Relaxed structures: amorphous SiO2/HfO2 with an oxide layer of 75% W and 25% La

Each slab has the added oxide between SiO2 below and HfO2 above. Learned potentials melted, quenched and relaxed it. DFT then relaxed only its middle, for up to 12 steps.

A slab (Hf24La2O117Si24W6), relaxed in r2SCAN:
173
Lattice="10.5 0 0 0 10.5 0 0 0 31" pbc="T T F"
O 1.498 8.148 5.461
O 4.139 8.991 5.591
O 9.318 9.075 5.563
O 6.758 9.815 5.83
O 3.448 6.298 5.881
Si 2.994 7.885 6.064
Si 0.307 8.926 6.252
O 0.81 10.486 6.355
Si 5.265 9.789 6.517
Si 8.231 9.89 6.489
O 5.073 0.924 6.691
O 8.931 0.849 6.881
O 4.364 3.748 6.922
O 0.397 2.699 7.133
Si 3.603 5.219 7.142
Si 0.012 1.104 7.244
Si 4.455 2.186 7.528
O 2.082 4.79 7.572
O 2.952 1.601 7.727
O 2.825 8.132 7.672
O 10.45 8.149 7.67
O 5.263 8.869 7.894
O 8.076 9.159 7.922
Si 1.056 3.74 8.242
O 4.382 6.175 8.249
O 8.307 6.559 8.341
Si 4.171 7.804 8.53
Si 9.045 8.014 8.5
O 0.596 0.721 8.742
O 5.297 2.321 8.927
O 6.665 4.502 9.042
O 10.365 4.466 9.048
Si 2.056 1.378 9.06
O 1.783 2.923 9.468
Si 7.537 5.789 9.549
Si 6.124 3.244 9.948
O 3.883 8.128 10.047
O 2.88 0.528 10.12
O 9.412 8.239 10.082
O 6.547 6.796 10.358
O 7.428 2.49 10.559
Si 10.089 4.61 10.623
O 8.669 5.403 10.665
O 5.17 3.614 11.207
O 0.998 5.149 11.196
O 9.797 3.335 11.577
Si 3.7 8.172 11.638
Si 2.866 0.52 11.735
Si 9.457 8.205 11.713
O 9.154 0.924 11.754
Si 8.489 2.369 11.763
Si 6.54 7.261 11.924
O 2.638 7.018 12.007
O 1.397 1.055 12.219
O 7.917 8.069 12.229
O 5.214 8.152 12.205
O 3.037 9.512 12.211
O 4.114 1.389 12.264
Si 1.264 6.255 12.335
O 10.334 6.992 12.315
O 10.308 9.392 12.4
Si 4.396 2.987 12.511
Si 10.396 0.46 12.709
O 2.988 3.635 12.84
O 6.312 5.987 12.915
O 7.852 2.691 13.206
O 5.346 3.118 13.849
O 1.438 5.62 13.829
O 10.324 1.108 14.154
La 1.329 2.939 14.192
Si 6.877 3.08 14.416
O 4.083 6.567 14.457
W 5.97 6.022 14.813
O 1.886 8.221 14.816
O 7.219 4.597 14.931
W 2.397 6.652 15.216
O 6.835 7.403 15.242
O 2.426 0.919 15.404
O 7.043 2.085 15.695
O 2.495 4.536 16.038
O 0.593 6.143 16.151
O 0.223 3.299 16.424
O 5.222 5.495 16.386
O 7.771 9.804 16.669
O 4.778 10.278 16.703
W 3.097 0.682 16.988
O 2.869 6.876 17.017
O 3.824 2.334 17.204
W 0.915 4.7 17.191
Si 7.079 2.312 17.312
O 2.332 9.46 17.481
W 6.314 9.675 17.593
O 6.083 3.506 17.731
Hf 4.229 4.38 17.694
O 5.8 7.956 17.717
La 10.283 10.257 17.703
O 9.328 5.022 17.838
O 8.612 2.174 17.875
O 9.299 7.946 17.975
O 1.646 1.297 18.112
O 6.38 1.084 18.234
O 2.237 4.137 18.412
Hf 2.393 7.792 18.752
W 9.316 6.464 18.897
O 0.753 6.214 18.966
O 4.263 6.017 19.195
O 0.808 8.846 19.439
O 6.855 9.337 19.411
O 7.513 6.463 19.527
O 3.999 0.977 19.582
O 4.173 3.479 19.733
O 3.938 8.652 19.702
O 10.043 0.63 19.832
Hf 2.368 2.325 19.778
Hf 9.11 2.471 19.842
O 0.44 3.345 19.844
O 7.399 3.653 19.81
Hf 5.659 7.458 19.804
Hf 5.776 2.125 20.162
O 7.689 1.309 20.68
O 9.465 5.968 20.816
O 2.011 0.792 21.099
O 2.294 6.02 21.135
Hf 0.69 4.867 21.211
Hf 3.992 4.958 21.177
Hf 7.494 4.953 21.236
Hf 0.514 9.842 21.155
Hf 3.789 10.109 21.172
O 5.724 6.055 21.333
Hf 7.324 9.992 21.302
O 5.523 0.685 21.536
O 2.32 3.501 21.619
O 5.728 8.662 21.623
O 9.139 9.048 21.647
O 5.732 3.522 21.723
O 9.172 3.587 21.712
O 2.206 8.834 21.751
O 0.456 4.717 23.333
O 3.956 4.713 23.337
O 7.438 4.716 23.338
O 0.455 9.968 23.339
O 3.94 9.961 23.333
O 7.46 9.963 23.338
O 0.45 2.194 23.536
O 3.949 2.184 23.52
O 7.444 2.19 23.526
O 0.455 7.44 23.526
O 3.953 7.436 23.528
O 7.456 7.44 23.535
Hf 2.203 3.307 23.817
Hf 5.695 3.31 23.821
Hf 9.197 3.305 23.819
Hf 2.203 8.558 23.819
Hf 5.702 8.551 23.817
Hf 9.206 8.559 23.825
Hf 0.451 0.722 24.922
Hf 3.947 0.721 24.914
Hf 7.447 0.723 24.916
Hf 0.455 5.974 24.916
Hf 3.952 5.97 24.92
Hf 7.451 5.969 24.922
O 2.204 1.872 25.345
O 5.694 1.87 25.345
O 9.193 1.871 25.344
O 2.204 4.68 25.288
O 5.697 4.678 25.299
O 9.2 4.68 25.285
O 2.202 7.122 25.346
O 5.701 7.12 25.348
O 9.207 7.12 25.348
O 2.199 9.929 25.294
O 5.697 9.929 25.281
O 9.205 9.931 25.296

A slab (Hf24La2O117Si24W6), relaxed in r2SCAN:
173
Lattice="10.5 0 0 0 10.5 0 0 0 31" pbc="T T F"
O 9.98 6.447 5.446
O 8.835 9.25 5.467
O 1.002 4.284 5.793
O 8.344 1.584 5.874
Si 9.176 7.733 6.085
O 4.013 0.08 6.248
O 3.7 4.014 6.21
O 8.813 4.104 6.188
O 5.351 8.254 6.241
O 2.123 1.965 6.313
Si 10.143 5.045 6.287
O 7.734 7.048 6.277
Si 8.335 0.041 6.396
O 6.27 3.27 6.458
Si 2.203 3.553 6.618
Si 7.845 2.907 6.709
O 1.362 9.98 6.672
O 6.756 10.362 6.735
O 5.545 5.747 6.828
Si 2.582 0.539 6.9
Si 5.262 9.753 6.864
Si 5.084 4.227 7.026
Si 6.294 7.138 6.958
O 10.095 8.07 7.381
O 9.394 0.018 7.651
Si 0.196 9.522 7.737
O 10.331 5.324 7.889
O 1.98 3.914 8.206
O 7.871 2.614 8.324
O 2.798 0.661 8.5
O 6.611 7.559 8.505
O 4.989 9.603 8.451
O 4.756 4.007 8.596
Si 0.583 4.335 8.936
O 10.26 2.956 9.108
O 0.914 9.46 9.186
Si 5.899 8.676 9.425
Si 8.603 3.09 9.662
Si 1.96 0.026 9.771
Si 5.64 3.987 10.11
O 7.32 4.088 10.08
O 4.783 7.829 10.178
O 0.575 5.096 10.343
O 6.942 9.434 10.419
O 0.9 1.028 10.483
O 2.886 9.637 10.744
O 2.87 6.099 10.817
O 8.974 2.371 11.048
O 5.14 2.736 10.996
O 5.309 5.372 10.979
Si 4.341 6.645 11.127
Si 10.147 1.32 11.472
Si 1.556 5.51 11.536
O 9.13 0.041 11.72
Si 7.473 10.284 11.723
O 6.562 1.059 11.984
O 3.149 1.809 12.015
Si 4.899 1.536 12.217
Si 3.484 9.217 12.187
O 1.864 4.194 12.422
O 0.893 6.707 12.392
O 4.181 7.634 12.488
O 4.567 10.331 12.527
O 0.485 1.935 12.726
Si 1.988 2.599 12.789
O 7.471 9.273 13.054
O 2.209 9.04 13.175
Si 1.276 7.76 13.58
O 4.95 2.077 13.819
O 10.319 8.512 13.838
O 2.405 2.614 14.37
W 8.769 9.372 14.383
O 2.078 6.907 14.681
O 9.03 0.566 14.867
Si 3.789 1.974 14.932
La 4.433 7.1 15.212
O 6.299 5.526 15.361
O 3.49 0.467 15.518
O 10.412 2.76 15.61
O 7.924 8.545 15.607
O 10.324 7.212 16.018
La 0.55 5.052 16.203
O 4.045 2.784 16.309
O 10.399 9.804 16.433
O 3.616 5.368 16.468
W 10.321 1.248 16.552
O 4.782 8.857 16.685
O 8.61 5.124 17.009
W 6.821 5.304 17.054
O 2.187 9.157 17.145
W 3.736 10.165 17.201
W 0.395 8.203 17.388
O 1.348 1.328 17.48
W 3.674 4.027 17.643
O 5.116 0.783 17.728
O 9.08 1.573 17.729
O 5.79 3.947 17.652
O 1.56 6.692 17.68
O 5.911 6.745 17.658
O 1.926 3.853 17.766
O 9.33 7.908 18.25
O 3.259 10.465 19.116
O 3.827 5.266 19.173
O 3.79 2.691 19.29
O 7.25 5.427 19.389
O 0.911 8.36 19.375
O 7.315 0.22 19.492
O 3.792 7.824 19.55
O 0.146 0.276 19.579
Hf 5.667 1.432 19.589
O 7.252 2.704 19.568
O 0.184 2.785 19.643
O 0.153 5.703 19.632
Hf 1.813 1.412 19.744
Hf 2.036 6.672 19.733
O 7.15 7.935 19.731
Hf 5.517 6.733 19.816
Hf 8.841 6.659 19.837
Hf 8.965 1.429 19.909
Hf 3.763 3.97 21.025
Hf 7.206 4.064 21.038
Hf 0.207 4.18 21.045
Hf 3.642 9.272 21
Hf 7.18 9.4 21.048
O 5.325 10.468 20.972
O 2.097 5.172 21.14
Hf 0.26 9.367 21.058
O 5.435 5.225 21.198
O 2 0.016 21.286
O 8.893 5.197 21.326
O 2.085 2.656 21.418
O 5.438 2.658 21.423
O 9.136 7.925 21.402
O 8.958 10.455 21.37
O 8.942 2.702 21.524
O 1.995 7.9 21.507
O 5.416 7.978 21.522
O 0.229 3.826 23.142
O 3.728 3.825 23.146
O 7.233 3.83 23.148
O 0.234 9.076 23.155
O 3.743 9.079 23.153
O 7.239 9.081 23.158
O 0.234 1.302 23.337
O 3.734 1.303 23.343
O 7.235 1.306 23.349
O 0.234 6.555 23.341
O 3.734 6.556 23.34
O 7.234 6.556 23.348
Hf 1.983 2.42 23.627
Hf 5.483 2.421 23.634
Hf 8.986 2.421 23.63
Hf 1.985 7.671 23.635
Hf 5.486 7.672 23.64
Hf 8.986 7.675 23.64
Hf 0.232 5.085 24.725
Hf 3.731 5.085 24.727
Hf 7.233 5.086 24.732
Hf 0.236 10.339 24.733
Hf 3.736 10.337 24.735
Hf 7.236 10.338 24.739
O 1.981 3.796 25.096
O 5.481 3.795 25.101
O 8.983 3.797 25.099
O 1.988 9.047 25.104
O 5.486 9.049 25.109
O 8.986 9.048 25.112
O 1.982 0.989 25.158
O 5.482 0.988 25.163
O 8.989 0.989 25.16
O 1.983 6.235 25.156
O 5.48 6.235 25.163
O 8.985 6.236 25.16

A slab (Hf24La2O117Si24W6), relaxed in r2SCAN:
173
Lattice="10.5 0 0 0 10.5 0 0 0 30" pbc="T T F"
O 6.786 10.088 5.01
O 1.712 0.873 5.138
O 9.535 0.22 5.215
O 4.285 0.281 5.203
O 4.627 8.132 5.269
O 4.343 5.45 5.516
O 7.779 2.079 5.569
O 3.583 2.873 5.561
O 2.183 6.984 5.584
Si 5.308 9.598 5.62
Si 8.001 0.454 5.747
Si 3.167 1.306 5.77
Si 0.483 0.132 5.949
O 9.868 6.897 5.894
Si 3.774 6.914 5.981
O 8.024 4.979 6.16
O 0.832 9.074 6.223
Si 4.42 4.039 6.344
Si 0.841 7.464 6.372
Si 7.532 3.424 6.493
O 5.934 3.531 6.551
Si 8.569 6.41 6.783
O 7.524 7.674 7.025
O 5.565 9.463 7.217
O 7.997 10.326 7.277
O 0.487 0.898 7.396
O 3.092 1.121 7.376
O 3.866 6.94 7.625
O 8.294 2.97 7.844
Si 7.041 9.083 7.779
O 3.903 4.361 7.859
O 1.005 6.893 7.896
Si 1.804 0.98 8.341
O 9.058 6.115 8.294
Si 3.947 5.738 8.732
O 1.915 9.955 8.925
Si 10.355 6.771 9.038
O 10.15 8.36 9.402
O 7.103 9.072 9.371
Si 8.477 2.804 9.453
O 1.293 1.837 9.627
O 5.247 6.069 9.673
O 9.115 1.333 9.778
O 2.715 5.716 9.75
Si 0.979 9.142 9.964
O 6.962 2.935 10.078
O 9.576 3.796 10.198
O 5.673 0.653 10.368
O 0.408 6.042 10.373
O 4.857 8.61 10.505
Si 6.112 9.616 10.525
Si 0.043 1.223 10.56
O 4.245 2.845 10.739
O 1.949 8.119 10.682
Si 5.741 2.198 10.848
Si 4.999 7.053 10.946
Si 1.994 6.533 11.02
O 0.366 10.226 11.012
Si 0.13 3.71 11.496
O 1.8 3.865 11.528
O 3.645 6.66 11.784
O 10.479 2.129 11.897
O 6.924 9.438 11.922
Si 3.248 3.242 12.004
O 6.184 6.936 12.048
O 6.096 2.25 12.45
O 1.337 6.453 12.592
O 10.041 4.553 12.745
O 9.005 6.917 12.737
O 3.006 1.829 12.869
O 4.103 4.212 12.972
Si 10.368 6.079 13.143
W 7.585 8.098 13.062
O 3.354 9.433 13.133
O 8.645 9.329 13.76
W 2.956 0.347 14.019
O 6.544 4.896 14.013
La 4.47 6.369 13.997
W 6.048 3.223 14.051
O 6.564 7.757 14.439
O 1.339 0.159 14.662
O 0.026 6.27 14.779
O 7.33 2.378 14.872
O 4.664 3.212 15.236
O 2.435 7.517 15.221
O 4.201 0.366 15.347
La 9.257 0.239 15.497
O 10.322 2.49 15.926
W 0.921 7.278 16.055
O 10.3 8.649 16.16
O 7.194 10.108 16.177
O 8.633 4.554 16.719
O 4.472 5.602 16.69
O 4.735 8.369 16.919
Hf 5.494 10.277 16.883
Hf 4.312 3.414 17.19
O 5.635 1.907 17.315
W 9.513 3.194 17.305
O 1.127 6 17.347
O 2.779 2.196 17.36
Si 4.64 6.93 17.618
O 1.845 8.659 17.686
O 8.569 1.644 17.774
O 0.406 3.521 18.573
O 5.885 6.872 18.69
O 5.728 3.9 18.811
O 3.474 6.856 18.814
O 6.026 0.098 18.931
O 0.588 0.213 18.905
Hf 6.795 2.059 18.983
O 3.106 3.925 19.03
O 8.688 6.845 18.974
O 8.281 3.731 19.14
O 3.119 0.127 19.166
Hf 1.97 1.945 19.169
Hf 1.815 5.547 19.244
W 1.733 9.22 19.349
Hf 7.252 5.529 19.364
O 1.062 7.404 19.631
Hf 4.715 0.035 20.531
Hf 9.624 0.241 20.588
O 5.561 2.004 20.61
Hf 9.703 3.634 20.597
Hf 4.463 3.796 20.586
O 0.349 5.271 20.581
Hf 4.612 7.168 20.583
Hf 9.71 7.3 20.558
O 0.355 1.995 20.67
O 3.068 8.838 20.809
O 0.482 9.234 20.844
O 8.271 1.801 20.875
O 3.043 2.124 20.917
O 5.725 5.465 20.852
O 5.596 8.836 20.886
O 8.51 9.03 20.948
O 3.095 5.522 21.012
O 8.364 5.486 21.075
O 9.471 0.214 22.649
O 9.472 3.716 22.648
O 9.471 7.215 22.649
O 4.221 0.217 22.651
O 4.221 3.72 22.652
O 4.222 7.218 22.651
O 1.693 0.217 22.847
O 6.942 0.216 22.845
O 1.693 3.716 22.848
O 6.944 3.715 22.846
O 1.694 7.217 22.846
O 6.942 7.215 22.844
Hf 2.805 1.967 23.135
Hf 8.056 1.965 23.131
Hf 2.806 5.468 23.135
Hf 8.057 5.465 23.131
Hf 2.807 8.967 23.134
Hf 8.056 8.966 23.132
Hf 0.22 0.214 24.236
Hf 5.47 0.215 24.236
Hf 0.219 3.715 24.235
Hf 5.471 3.715 24.236
Hf 0.218 7.215 24.235
Hf 5.47 7.215 24.235
O 4.172 1.969 24.609
O 9.421 1.968 24.607
O 4.172 5.472 24.611
O 9.422 5.467 24.608
O 4.173 8.968 24.61
O 9.422 8.966 24.607
O 1.364 1.965 24.659
O 6.614 1.965 24.658
O 1.363 5.466 24.657
O 6.614 5.464 24.657
O 1.364 8.966 24.659
O 6.615 8.965 24.655

A slab (Hf24La2O117Si24W6), relaxed in r2SCAN:
173
Lattice="10.5 0 0 0 10.5 0 0 0 30" pbc="T T F"
O 10.209 9.089 5.083
O 5.078 9.391 5.148
O 7.659 10.104 5.073
O 9.969 1.146 5.17
O 5.818 1.536 5.188
O 4.571 6.675 5.264
O 2.568 8.235 5.283
O 1.618 2.688 5.434
Si 6.171 0 5.649
O 4.926 4.071 5.635
Si 9.177 10.267 5.604
O 2.42 5.132 5.675
Si 4.148 8.184 5.737
O 7.561 3.459 5.823
Si 1.2 8.951 5.797
O 1.77 10.483 5.809
Si 0.911 1.338 5.939
Si 6.017 2.934 6.027
Si 4.015 5.354 6.052
Si 1.333 4.062 6.268
O 10.188 4.301 6.275
Si 8.727 3.839 6.912
O 0.701 8.116 7.101
O 9.097 10.41 7.244
O 6.209 0.022 7.279
O 4.386 8.223 7.36
O 0.667 1.459 7.539
O 5.759 2.565 7.598
O 4.184 5.686 7.661
O 1.819 3.884 7.79
O 8.077 5.046 7.773
O 8.884 2.545 7.885
Si 9.695 1.157 8.129
Si 5.887 1.155 8.389
Si 4.749 7.035 8.421
O 4.282 0.313 8.642
O 6.361 6.863 8.63
Si 0.97 7.788 8.636
O 1.663 6.324 8.82
Si 7.201 5.542 9.058
Si 1.868 4.739 9.187
O 2.08 9.013 9.166
O 10.098 7.806 9.485
Si 3.661 9.518 9.515
O 9.93 0.721 9.629
O 6.105 4.432 9.593
O 4.296 7.949 9.712
O 3.335 4.491 9.846
O 6.446 1.02 9.869
O 8.244 6.006 10.2
O 0.701 4.314 10.251
Si 4.763 4.048 10.459
Si 9.319 7.096 10.73
O 4.619 2.478 10.871
Si 5.249 0.969 11.044
O 4.129 10.259 10.984
Si 10.087 0.966 11.218
O 8.565 1.401 11.585
O 0.691 1.996 11.734
O 10.415 6.32 11.657
O 8.623 8.176 11.697
Si 0.189 4.694 11.78
O 4.955 4.936 11.795
O 10.409 10.051 11.962
O 6.088 0.861 12.424
O 9.277 4.062 12.358
Si 7.655 1.021 12.847
Si 9.378 9.114 12.814
O 1.323 4.633 12.926
O 8.219 10.111 13.435
O 6.93 4.697 13.549
W 5.025 4.884 13.649
La 1.75 2.343 13.687
Si 8.317 3.836 13.68
O 7.827 2.276 13.861
O 4.062 3.45 13.859
O 3.974 6.276 13.862
O 10.207 8.295 13.911
La 1.339 6.765 14.338
O 3.389 0.689 14.553
O 7.013 7.374 14.9
O 9.15 4.242 14.991
O 10.422 0.983 15.131
O 2.685 8.641 15.43
O 1.11 3.548 15.544
O 5.394 4.947 15.693
W 3.613 10.051 15.856
O 5.363 9.603 16.019
O 7.948 9.744 16.104
O 0.133 6.072 16.301
W 9.625 0.004 16.368
O 2.913 6.055 16.389
W 6.794 8.204 16.354
W 10.359 4.349 16.54
O 0.238 9.3 16.827
W 4.417 5.561 17.053
O 5.339 7.235 17.136
O 3.031 0.337 17.387
O 8.827 3.822 17.549
O 7.954 7.476 17.505
O 3.951 3.893 17.736
O 9.261 0.99 17.868
O 0.916 4.031 18.044
O 4.059 5.982 19.079
Hf 2.589 4.151 19.222
Hf 8.11 4.144 19.33
O 6.735 5.684 19.267
O 4.082 9.122 19.34
O 6.786 9.346 19.251
Hf 2.817 0.273 19.436
O 7.093 2.254 19.379
O 9.28 5.841 19.378
O 1.559 9.166 19.387
O 9.272 9.183 19.392
Hf 8.127 0.399 19.509
O 2.013 2.164 19.468
O 1.593 5.957 19.478
Hf 8.144 7.502 19.601
Hf 2.867 7.545 19.823
O 4.387 3.846 20.549
O 4.447 0.751 20.565
O 9.652 3.708 20.615
O 9.672 0.725 20.777
Hf 0.166 5.731 20.848
Hf 5.437 5.675 20.784
Hf 5.51 9.258 20.795
Hf 0.536 2.25 20.901
Hf 5.706 2.318 20.88
Hf 0.183 9.243 20.864
O 4.339 7.428 21.189
O 6.846 7.536 21.225
O 9.6 7.493 21.162
O 1.668 0.415 21.31
O 6.901 0.458 21.315
O 1.619 4.052 21.285
O 6.868 4.07 21.324
O 1.595 7.569 21.394
O 0.469 2.257 22.966
O 5.72 2.26 22.97
O 0.474 5.761 22.968
O 5.723 5.758 22.969
O 0.472 9.262 22.969
O 5.723 9.261 22.97
O 2.998 2.26 23.168
O 8.248 2.258 23.165
O 3.002 5.758 23.166
O 8.251 5.759 23.163
O 3.001 9.26 23.166
O 8.249 9.259 23.172
Hf 1.887 0.508 23.451
Hf 7.138 0.509 23.455
Hf 1.887 4.009 23.453
Hf 7.137 4.009 23.452
Hf 1.889 7.509 23.452
Hf 7.138 7.508 23.454
Hf 4.473 2.258 24.557
Hf 9.724 2.257 24.553
Hf 4.475 5.757 24.556
Hf 9.724 5.758 24.554
Hf 4.475 9.259 24.555
Hf 9.727 9.258 24.557
O 0.522 0.51 24.925
O 5.771 0.51 24.928
O 0.52 4.008 24.923
O 5.77 4.008 24.926
O 0.522 7.51 24.924
O 5.771 7.507 24.926
O 3.329 0.509 24.979
O 8.581 0.511 24.981
O 3.328 4.009 24.981
O 8.579 4.009 24.976
O 3.331 7.509 24.978
O 8.58 7.506 24.98

A slab (Hf24La2O117Si24W6), relaxed in r2SCAN:
173
Lattice="10.5 0 0 0 10.5 0 0 0 31" pbc="T T F"
O 7.376 3.233 5.322
O 6.539 0.26 5.731
Si 7.037 1.801 6.108
O 9.09 5.178 6.223
O 6.461 5.6 6.277
Si 7.638 4.477 6.364
O 8.537 1.467 6.636
O 4.227 7.091 6.736
O 10.352 9.984 6.692
O 5.668 2.308 6.848
O 6.605 8.215 6.795
O 0.634 2.072 6.916
Si 6.073 9.755 6.947
O 10.481 7.232 6.951
Si 5.798 6.813 7.106
O 4.453 9.65 7.084
Si 9.944 0.983 7.222
O 2.06 8.692 7.218
O 3.15 3.108 7.313
O 0.946 4.693 7.324
Si 10.15 5.696 7.348
Si 0.469 8.68 7.468
Si 3.575 8.362 7.554
Si 1.544 3.213 7.654
O 7.687 3.846 7.861
Si 4.573 2.698 7.973
O 6.627 10.364 8.363
O 5.784 6.479 8.713
O 9.738 0.863 8.823
O 9.519 5.755 8.841
O 4.537 1.378 8.929
O 5.279 3.87 8.888
O 0.088 8.867 9.05
O 3.736 7.984 9.143
O 1.504 2.949 9.241
Si 6.876 3.673 9.246
Si 5.978 0.838 9.495
O 6.981 2.116 9.704
Si 4.591 6.768 9.798
Si 0.067 10.332 9.789
O 1.61 0.432 10.026
O 3.57 5.517 10.122
O 7.53 4.69 10.293
Si 1.921 1.987 10.447
Si 9.005 5.404 10.372
O 3.302 2.779 10.933
O 5.71 0.254 10.977
O 5.329 7.357 11.093
O 9.731 10.158 11.124
O 8.871 6.764 11.222
O 9.881 4.348 11.269
Si 3.298 4.398 11.294
O 0.851 2.214 11.626
O 1.839 4.62 12.028
Si 0.509 3.684 12.214
O 4.421 4.801 12.383
Si 6.119 0.2 12.554
Si 5.653 7.65 12.634
Si 9.132 10.151 12.609
O 7.713 0.432 12.667
Si 8.626 7.06 12.824
O 5.753 9.205 13.014
O 7.007 6.897 13.084
O 8.984 8.628 13.092
O 10.152 0.483 13.523
O 4.354 7.145 13.485
O 5.371 1.223 13.595
O 9.501 6.062 13.707
O 0.216 3.198 13.786
W 3.938 5.442 14.15
O 4.091 3.457 14.34
Si 0.183 1.659 14.462
O 2.305 5.669 14.68
O 1.639 1.108 14.97
W 5.038 2.22 15.228
O 3.249 9.164 15.537
O 9.535 1.803 15.63
O 6.79 2.388 15.571
O 4.957 5.731 15.556
La 10.354 5.716 15.73
Si 2.56 0.066 15.867
O 3.998 0.94 15.995
O 8.422 7.334 15.985
O 0.814 7.869 15.993
O 1.568 3.792 16.72
O 4.561 3.313 16.768
O 8.529 4.199 16.826
La 4.573 7.802 16.861
W 8.407 2.478 16.964
O 6.69 9.22 17.03
O 1.57 10.256 17.159
W 8.016 8.136 17.479
O 9.498 9.373 17.519
W 0.773 8.597 17.601
W 2.984 3.7 17.739
O 7.035 1.901 18.041
O 3.363 5.5 17.979
O 6.755 6.803 18.026
O 10.112 6.944 18.038
O 3.041 1.9 18.239
O 2.469 7.877 18.162
O 9.641 2.181 18.253
O 2.47 3.725 19.648
O 4.857 7.988 19.584
O 8.2 8.099 19.633
O 0.573 8.722 19.595
O 4.7 0.199 19.839
Hf 3.15 6.709 19.799
O 8.248 0.153 19.855
Hf 6.488 1.279 19.928
O 4.851 5.522 20
O 8.341 5.569 19.98
O 1.254 5.961 20.046
Hf 6.524 6.702 20.067
Hf 9.971 6.914 20.132
O 1.234 0.789 20.154
Hf 9.798 1.476 20.173
Hf 3.144 1.652 20.266
O 5.084 2.673 20.372
O 7.889 2.548 20.705
O 10.292 3.177 21.087
O 2.848 8.283 21.17
Hf 4.69 9.305 21.298
Hf 1.408 4.368 21.383
Hf 8.203 9.338 21.413
Hf 1.2 9.557 21.357
Hf 4.624 4.23 21.501
Hf 8.455 4.274 21.465
O 6.483 8.125 21.573
O 9.934 8.238 21.705
O 6.483 0.216 21.805
O 3.064 0.195 21.873
O 9.899 0.283 21.887
O 2.936 2.974 21.866
O 6.55 5.198 21.851
O 10.076 5.536 21.917
O 3.08 5.606 21.859
O 1.273 4.333 23.546
O 4.767 4.334 23.545
O 8.27 4.338 23.54
O 1.267 9.584 23.543
O 4.775 9.585 23.541
O 8.266 9.586 23.544
O 1.268 1.609 23.743
O 4.772 1.609 23.737
O 8.27 1.614 23.728
O 1.272 6.859 23.739
O 4.77 6.861 23.735
O 8.269 6.862 23.736
Hf 3.019 0.497 24.026
Hf 6.522 0.494 24.026
Hf 10.017 0.496 24.027
Hf 3.02 5.744 24.031
Hf 6.519 5.746 24.026
Hf 10.019 5.748 24.026
Hf 1.269 3.082 25.131
Hf 4.771 3.079 25.128
Hf 8.269 3.08 25.122
Hf 1.27 8.331 25.126
Hf 4.771 8.33 25.126
Hf 8.269 8.331 25.127
O 3.019 4.372 25.505
O 6.518 4.371 25.496
O 10.018 4.374 25.498
O 3.02 9.623 25.495
O 6.519 9.623 25.502
O 10.014 9.624 25.499
O 3.021 1.931 25.554
O 6.524 1.929 25.551
O 10.015 1.933 25.553
O 3.021 7.183 25.554
O 6.518 7.18 25.553
O 10.019 7.182 25.552
